Relaxed structures: P-3m1 TiSe2(0001) on R-3m RbNdO2(0001)

2 cells of TiSe2(0001) on 2 of RbNdO2(0001), with [11-20] along [11-20]; the film is strained by +2.5% and +2.5% in the plane and −1.2% along its normal. The learned potential PET-MAD placed the film on the substrate, for up to three pairs of terminations. DFT then relaxed up to 6 Å on each side of the interface, with the rest of the substrate held and the rest of the film rigid, and the same atoms of each slab alone.

The interface (6 Nd, 12 O, 6 Rb, 8 Se and 4 Ti atoms), relaxed in r2SCAN+rVV10:
36
Lattice="-1.8169 3.147 0 -5.4508 -3.147 0 0 0 44.8" pbc="T T F"
Rb -3.839 -0.118 6.923
O -1.933 -1.114 8.716
O -5.401 -1.018 8.91
Nd -1.825 1.049 9.863
Nd -3.653 -2.105 10.124
O -0.07 -0.039 11.208
O -3.596 0.025 11.302
Rb -5.451 -1.049 13.273
Rb -1.817 -1.049 13.273
O -3.634 -2.098 15.339
O -1.817 1.049 15.339
Nd -3.634 0 16.533
Nd 0 0 16.533
O -5.451 -1.049 17.727
O -1.817 -1.049 17.727
Rb -3.634 -2.098 19.792
Rb -1.817 1.049 19.792
O -3.665 -0.027 21.775
O -7.201 0.029 21.865
Nd -3.616 2.098 22.944
Nd -5.444 -1.055 23.164
O -1.869 1.008 24.084
O -5.341 1.102 24.235
Rb -3.438 0.082 26.129
Se -5.213 -1.014 28.998
Se -3.379 2.151 29.008
Ti -5.208 1.094 30.504
Ti -1.565 1.093 30.523
Se -7.025 0.043 31.985
Se -3.393 0.039 31.977
Se -5.204 -1.012 35.004
Se -3.387 2.135 35.004
Ti -5.208 1.077 36.493
Ti -1.575 1.077 36.493
Se -7.022 0.037 37.976
Se -3.388 0.037 37.976

The strained slab of P-3m1 TiSe2(0001) alone (8 Se and 4 Ti atoms), relaxed in r2SCAN+rVV10:
12
Lattice="-1.8169 3.147 0 -5.4508 -3.147 0 0 0 22.4" pbc="T T F"
Se -5.186 -1.017 6.642
Se -3.368 2.129 6.642
Ti -5.181 1.093 8.129
Ti -1.553 1.102 8.13
Se -7.002 0.034 9.613
Se -3.368 0.035 9.612
Se -5.182 -1.013 12.666
Se -3.365 2.134 12.666
Ti -5.186 1.076 14.155
Ti -1.552 1.076 14.155
Se -7 0.036 15.637
Se -3.366 0.036 15.637
